Relaxed point defects in Sr11Ge4N6 (P4/nbm)

Each is one defect in a periodic cell, named by the atoms that it adds and removes. Nearby atoms may have rearranged, and its site needn't be the most stable one. Unless it was free, the lattice is the bulk crystal's, which may come from another functional.

One N vacancy (Ge16N23Sr44, net moment 1 μB), relaxed in r2SCAN:
83
Lattice="7.275 7.275 0 0 14.5499 0 14.5499 14.5499 18.7587" pbc="T T T"
Sr 1.737 1.749 0.017
Ge 1.78 5.495 0.018
Sr 5.526 5.538 0.017
Sr 1.689 9.007 0.004
Ge 5.462 9.088 0.003
Sr 5.543 12.861 0.004
Sr 3.397 11.152 2.239
Sr 3.379 3.896 2.378
Sr 3.823 7.498 2.441
Sr 7.052 10.727 2.441
Sr 3.857 14.801 2.437
Sr 7.024 17.968 2.437
Sr 7.483 21.616 2.527
Sr 7.51 14.315 2.566
N 5.45 5.463 2.698
N 9.087 9.1 2.698
N 5.403 12.732 2.674
N 9.093 16.422 2.674
Ge 9.106 19.994 4.843
Ge 5.485 9.065 4.889
Ge 9.022 12.803 4.888
Ge 5.505 16.32 4.87
Sr 5.361 5.462 5.124
Sr 9.088 9.189 5.124
Sr 5.333 12.624 5.098
Sr 9.201 16.492 5.098
N 8.052 21.048 5.921
N 6.504 10.112 6.001
N 11.713 15.321 6.001
N 6.533 17.38 5.983
N 10.147 18.953 5.96
N 11.72 22.567 5.983
N 10.073 11.752 6.051
Sr 6.732 7.818 7.521
Sr 11.494 17.606 7.548
Sr 7.841 18.762 7.511
Sr 10.338 21.259 7.511
Sr 11.461 24.913 7.504
Sr 7.858 11.404 7.561
Sr 10.421 13.967 7.561
Sr 6.654 15.171 7.558
Ge 9.08 16.345 9.367
Ge 12.755 20.02 9.367
Ge 9.1 23.622 9.407
Ge 12.753 27.275 9.407
Sr 10.338 11.487 11.241
Sr 10.335 18.765 11.233
Sr 11.481 15.119 11.262
Sr 13.981 17.618 11.262
Sr 15.112 21.263 11.276
Sr 11.48 22.397 11.26
Sr 13.978 24.895 11.26
Sr 15.112 28.537 11.28
N 10.137 13.781 12.824
N 11.682 17.418 12.779
N 15.319 18.963 12.824
N 10.147 21.045 12.82
N 11.681 24.694 12.792
N 15.329 26.228 12.82
N 13.773 15.327 12.861
N 13.777 22.598 12.865
Sr 12.702 12.723 13.636
Sr 16.377 16.398 13.636
Sr 12.702 19.988 13.635
Sr 16.387 23.672 13.635
Ge 12.705 16.395 13.918
Ge 16.363 20.011 13.921
Ge 12.707 23.668 13.92
Ge 16.37 27.279 13.916
N 12.713 12.74 16.06
N 16.359 16.387 16.06
N 12.718 20.017 16.058
N 16.358 23.656 16.058
Sr 14.316 22.059 16.224
Sr 14.32 14.78 16.265
Sr 14.755 25.693 16.335
Sr 17.957 28.895 16.335
Sr 14.749 18.409 16.353
Sr 17.966 21.625 16.353
Sr 18.386 25.264 16.435
Sr 18.389 32.536 16.415
Ge 16.312 27.338 18.731
Ge 20.011 30.914 18.749

One interstitial H atom (Ge8HN12Sr22, net moment 1 μB), relaxed in r2SCAN with the lattice free:
43
Lattice="7.3153 -0.0133 -0.0097 -0.0132 7.2854 -0.036 -0.0245 -0.0927 18.7036" pbc="T T T"
Ge 5.394 1.807 0.015
Sr 1.887 2.045 0.027
Sr 5.453 5.082 0.002
Ge 1.8 5.367 -0.03
Sr 0.162 7.035 2.247
Sr 3.835 0.128 2.317
Sr 7.066 3.355 2.55
Sr 3.417 3.806 2.612
N 1.798 1.77 2.662
N 5.462 5.406 2.665
Ge 5.436 1.741 4.809
Ge 1.766 5.463 4.791
Sr 1.797 1.71 5.108
Sr 5.474 5.486 5.101
N 6.533 2.816 5.829
N 2.857 4.368 5.797
N 0.758 6.478 5.943
N 4.419 0.727 5.954
Sr 4.188 3.051 7.436
Sr 0.545 4.171 7.438
Sr 6.727 0.543 7.507
Sr 3.052 6.676 7.473
Ge 1.835 1.829 9.341
Ge 5.466 5.401 9.271
Sr 4.261 0.531 11.146
Sr 0.589 6.642 11.149
Sr 6.752 3.073 11.173
Sr 3.107 4.21 11.27
N 6.549 0.783 12.592
N 2.888 6.526 12.661
N 0.751 4.383 12.804
N 4.41 2.828 12.892
Sr 1.837 1.759 13.392
Sr 5.509 5.503 13.555
Ge 5.577 1.734 13.808
Ge 1.846 5.518 13.874
H 1.65 0.817 15.525
N 1.813 1.723 15.994
Sr 3.926 3.308 15.97
Sr 0.262 3.877 16.044
N 5.472 5.353 16.04
Sr 3.448 6.841 16.427
Sr 6.95 0.091 16.524

Rb in place of one Sr atom (Ge16N24RbSr43, charge +1, atomic moments summing to 0.8 μB), loosely relaxed in r2SCAN:
84
Lattice="7.275 7.275 0 -7.275 7.275 0 0 0 18.7587" pbc="T T T"
Ge 1.817 5.523 -0.001
Sr 5.455 5.467 0.003
Rb -5.474 9.066 0
Ge -1.727 9.086 -0.001
Sr 1.804 9.072 0
Ge 5.348 9.085 0.001
Ge 1.813 12.66 0.001
Sr -0.204 3.396 2.482
Sr -3.837 3.838 2.492
Sr 3.406 3.818 2.484
Sr -7.053 7.073 2.523
Sr 0.189 7.059 2.518
Sr -3.452 7.507 2.492
Sr 3.839 7.471 2.506
Sr -0.221 10.706 2.492
N -1.826 5.449 2.725
N 5.448 5.449 2.729
N 1.811 9.091 2.717
N 1.811 1.817 2.921
Ge 1.824 5.448 4.848
Ge 1.806 12.724 4.848
Ge -1.824 1.825 4.852
Ge -1.826 9.076 4.854
Sr -1.828 5.448 5.189
Sr 5.445 5.444 5.19
Sr 1.812 9.092 5.181
Sr 1.814 1.817 5.292
N 0.746 6.51 5.921
N 4.388 8.027 5.928
N -0.769 10.149 5.935
N 2.87 11.667 5.939
N -0.788 2.878 5.97
N 2.873 4.412 5.971
N -2.867 8.023 5.969
N 0.742 13.766 5.955
Sr 0.565 4.216 7.541
Sr -4.22 6.686 7.542
Sr 3.052 6.7 7.528
Sr -0.582 7.839 7.529
Sr 6.678 7.835 7.537
Sr -3.057 10.339 7.542
Sr 4.206 10.335 7.532
Sr 0.569 11.479 7.529
Ge 1.809 1.811 9.38
Ge -1.824 5.454 9.38
Ge 5.448 5.455 9.38
Ge 1.81 9.087 9.379
Sr -0.596 3.066 11.219
Sr 3.054 4.22 11.216
Sr 0.569 6.702 11.233
Sr -3.058 7.837 11.219
Sr 4.205 7.842 11.228
Sr -0.582 10.338 11.228
Sr 3.05 11.48 11.23
Sr 0.565 13.961 11.221
N 0.747 4.414 12.794
N -4.398 6.492 12.799
N 2.874 6.511 12.831
N -0.767 8.028 12.835
N 6.49 8.022 12.797
N 4.391 10.15 12.819
N -2.866 10.155 12.78
N 0.751 11.669 12.829
Sr 1.814 1.819 13.467
Sr 5.445 5.449 13.571
Sr -1.829 5.451 13.568
Sr 1.813 9.094 13.577
Ge 1.799 5.453 13.911
Ge -1.833 9.106 13.905
Ge 5.446 9.08 13.905
Ge 1.819 12.729 13.914
N 1.811 1.82 15.838
N -1.828 5.452 16.03
N 5.446 5.451 16.035
N 1.811 9.093 16.041
Sr 3.433 7.062 16.248
Sr -0.218 7.472 16.245
Sr -0.199 0.23 16.253
Sr -3.436 3.435 16.272
Sr 0.221 3.828 16.26
Sr -3.874 7.079 16.253
Sr -3.454 10.673 16.292
Sr 0.185 11.117 16.26
Sr -1.817 5.467 18.756

Rb in place of one Sr atom (Ge16N24RbSr43, atomic moments summing to 0.4 μB), relaxed in r2SCAN:
84
Lattice="7.275 7.275 0 -7.275 7.275 0 0 0 18.7587" pbc="T T T"
Ge 1.824 5.535 -0.001
Sr 5.455 5.467 0.002
Rb -5.449 9.08 0.002
Ge -1.709 9.087 0
Ge 5.355 9.087 -0.001
Ge 1.819 12.648 -0.001
Sr -0.188 3.396 2.432
Sr 3.403 3.829 2.448
Sr -0.201 10.702 2.446
Sr -3.838 3.841 2.453
Sr -7.036 7.081 2.455
Sr 0.209 7.068 2.46
Sr -3.441 7.513 2.453
Sr 3.843 7.479 2.465
N -1.814 5.452 2.707
N 1.823 9.094 2.728
N -1.814 12.727 2.71
N -5.453 9.094 2.914
Ge 1.813 12.73 4.848
Ge -1.814 1.83 4.852
Ge 1.835 5.456 4.851
Ge -1.814 9.082 4.852
Sr -1.814 5.452 5.153
Sr 1.82 9.094 5.16
Sr -1.815 12.728 5.155
Sr 1.82 1.819 5.269
N -4.396 4.4 5.943
N 0.761 6.509 5.939
N 4.403 8.033 5.937
N -0.763 10.15 5.948
N -0.782 2.878 5.982
N 2.884 4.419 5.978
N -2.852 8.028 5.973
N 0.757 13.765 5.97
Sr -3.061 3.068 7.523
Sr 0.573 4.22 7.533
Sr -4.204 6.69 7.531
Sr 3.067 6.704 7.521
Sr -0.573 7.841 7.523
Sr 6.688 7.837 7.531
Sr -3.046 10.345 7.533
Sr 0.577 11.482 7.522
Ge -1.817 5.457 9.379
Ge -5.453 9.088 9.377
Ge 1.822 9.089 9.382
Ge -1.817 12.731 9.378
Sr -0.584 3.069 11.226
Sr 3.07 4.218 11.227
Sr 0.578 6.702 11.238
Sr -3.047 7.836 11.229
Sr 4.215 7.839 11.238
Sr -0.572 10.34 11.235
Sr 3.067 11.48 11.238
Sr 0.574 13.963 11.226
N -2.868 2.874 12.816
N 0.762 4.418 12.781
N -4.389 6.489 12.79
N 2.883 6.508 12.824
N -0.759 8.031 12.821
N 6.496 8.026 12.783
N -2.85 10.153 12.78
N 0.765 11.672 12.814
Sr -5.454 9.092 13.491
Sr -1.813 5.45 13.604
Sr 1.822 9.092 13.596
Sr -1.814 12.726 13.605
Ge -5.446 5.452 13.91
Ge 1.81 5.452 13.911
Ge -1.817 9.103 13.908
Ge 5.459 9.077 13.907
N -5.454 9.092 15.847
N -1.816 5.45 16.049
N 1.821 9.093 16.027
N -1.818 12.726 16.051
Sr -0.187 0.236 16.313
Sr 0.238 3.826 16.317
Sr -3.87 7.078 16.298
Sr 3.436 7.068 16.298
Sr -0.198 7.478 16.302
Sr -3.445 10.669 16.322
Sr 3.846 10.699 16.31
Sr 0.205 11.113 16.311
Sr -1.818 5.468 18.756
Sr 1.825 9.079 18.756

Rb in place of one Sr atom (Ge16N24RbSr43, charge -1), relaxed in r2SCAN:
84
Lattice="7.275 7.275 0 -7.275 7.275 0 0 0 18.7587" pbc="T T T"
Sr -1.828 5.469 0.007
Sr 5.453 5.466 0.006
Sr 1.819 9.082 0.01
N 1.818 1.823 2.418
Sr -0.228 3.372 2.388
Sr -3.865 3.875 2.444
Sr 3.374 3.86 2.394
Sr -7.009 7.052 2.405
Sr -3.416 7.541 2.413
Sr -0.245 10.68 2.441
Sr 0.23 7.04 2.453
Sr 3.878 7.51 2.454
N -1.818 5.458 2.678
N 5.457 5.458 2.674
N 1.818 9.098 2.703
Ge -1.897 1.909 4.865
Ge 1.911 5.537 4.867
Ge -1.739 9.008 4.866
Ge 1.73 12.654 4.866
Sr -1.819 5.454 5.142
Sr -1.819 12.727 5.137
Rb 1.817 1.821 5.216
Sr 1.818 9.095 5.153
N 0.768 6.532 5.939
N 4.383 8.044 5.94
N -0.748 10.142 5.949
N 2.864 11.658 5.945
N -0.941 2.985 6.019
N 2.985 4.577 6.021
N -2.701 7.924 6.01
N 0.648 13.613 6.014
Sr -0.58 0.583 7.473
Sr 0.587 4.21 7.473
Sr -4.224 6.705 7.472
Sr -3.058 10.332 7.474
Sr -3.087 3.09 7.552
Sr 3.08 6.729 7.553
Sr -0.554 7.826 7.55
Sr 0.553 11.462 7.552
Ge 1.816 1.816 9.399
Ge -1.821 5.46 9.415
Ge 5.456 5.462 9.411
Ge 1.819 9.092 9.431
Sr -0.576 3.066 11.232
Sr 3.06 4.206 11.233
Sr -6.699 6.708 11.232
Sr -3.064 7.847 11.233
Sr 0.574 6.703 11.255
Sr 4.215 7.847 11.256
Sr -0.58 10.341 11.254
Sr 3.06 11.488 11.257
N -2.872 2.874 12.818
N 0.762 4.408 12.804
N -4.397 6.507 12.813
N 2.875 6.508 12.822
N -0.766 8.037 12.823
N 6.508 8.037 12.811
N -2.87 10.148 12.807
N 0.763 11.681 12.814
Sr 1.815 1.822 13.572
Sr -1.818 5.453 13.602
Sr 5.455 5.455 13.604
Sr 1.816 9.095 13.603
Ge -1.813 1.824 13.922
Ge 1.82 5.449 13.922
Ge -5.467 5.468 13.92
Ge -1.83 9.088 13.922
N 1.819 1.823 15.985
N -1.82 5.458 16.036
N 5.455 5.457 16.038
N 1.819 9.097 16.034
Sr -0.212 0.211 16.287
Sr -3.428 3.431 16.323
Sr 0.209 3.851 16.303
Sr -3.856 7.057 16.283
Sr 3.421 7.063 16.312
Sr -0.206 7.487 16.318
Sr -3.422 10.705 16.296
Sr 0.209 11.118 16.326
Ge -5.439 5.442 18.721
Ge 1.8 5.482 18.72
Sr -5.451 9.07 18.695
Ge -1.801 9.108 18.718
Ge 5.431 9.066 18.719

One Sr vacancy (Ge16N24Sr43, net moment 1.7 μB), relaxed in r2SCAN:
83
Lattice="7.275 7.275 0 0 14.5499 0 14.5499 14.5499 18.7587" pbc="T T T"
Sr 5.456 5.456 0
Ge 1.819 5.609 0
Sr 1.819 9.094 0
Ge 5.304 9.094 0
Ge 1.819 12.579 0
Sr 5.456 12.731 0
Ge 5.609 16.369 0
Sr 3.379 3.746 2.26
Sr 7.166 10.654 2.26
Sr 3.746 14.809 2.26
Sr 7.534 21.716 2.26
Sr 3.823 7.448 2.49
Sr 3.465 11.098 2.49
Sr 7.448 14.364 2.49
Sr 7.089 18.015 2.49
N 5.456 5.456 2.651
N 5.456 12.731 2.651
N 9.094 16.369 2.72
N 9.094 9.094 2.851
Ge 5.476 9.118 4.834
Ge 9.118 12.711 4.834
Ge 5.436 16.344 4.834
Ge 9.069 20.026 4.834
Sr 5.456 5.456 5.088
Sr 5.456 12.731 5.088
Sr 9.094 16.369 5.138
Sr 9.094 9.094 5.197
N 8.034 13.778 5.882
N 11.684 15.309 5.882
N 6.503 17.428 5.882
N 10.153 18.959 5.882
N 6.482 10.135 5.988
N 10.135 11.706 5.988
N 8.052 21.031 5.988
N 11.706 22.602 5.988
Sr 6.695 7.842 7.51
Sr 7.842 11.492 7.51
Sr 10.354 13.981 7.486
Sr 6.706 15.109 7.486
Sr 11.482 17.629 7.486
Sr 7.834 18.757 7.486
Sr 10.345 21.245 7.51
Sr 11.492 24.895 7.51
Ge 9.094 9.094 9.379
Ge 12.731 12.731 9.379
Ge 9.094 16.369 9.379
Ge 12.731 20.006 9.379
Sr 10.345 11.492 11.249
Sr 13.97 17.62 11.249
Sr 11.492 22.392 11.249
Sr 15.117 28.52 11.249
Sr 11.482 15.109 11.272
Sr 10.354 18.757 11.272
Sr 15.109 21.256 11.272
Sr 13.981 24.904 11.272
N 13.757 15.327 12.771
N 15.327 18.981 12.771
N 10.135 21.031 12.771
N 11.706 24.685 12.771
N 10.153 13.778 12.877
N 11.684 17.428 12.877
N 13.778 22.584 12.877
N 15.309 26.234 12.877
Sr 16.369 16.369 13.562
Sr 16.369 23.644 13.621
Sr 12.731 12.731 13.671
Sr 12.731 20.006 13.671
Ge 12.751 16.344 13.925
Ge 16.344 19.986 13.925
Ge 12.711 23.668 13.925
Ge 16.393 27.301 13.925
N 16.369 16.369 15.908
N 16.369 23.644 16.039
N 12.731 12.731 16.108
N 12.731 20.006 16.108
Sr 18.015 21.639 16.269
Sr 14.364 21.998 16.269
Sr 18.373 25.29 16.269
Sr 14.723 25.648 16.269
Sr 14.441 14.809 16.498
Sr 14.809 18.296 16.498
Sr 17.929 28.991 16.498
Sr 18.296 32.479 16.498
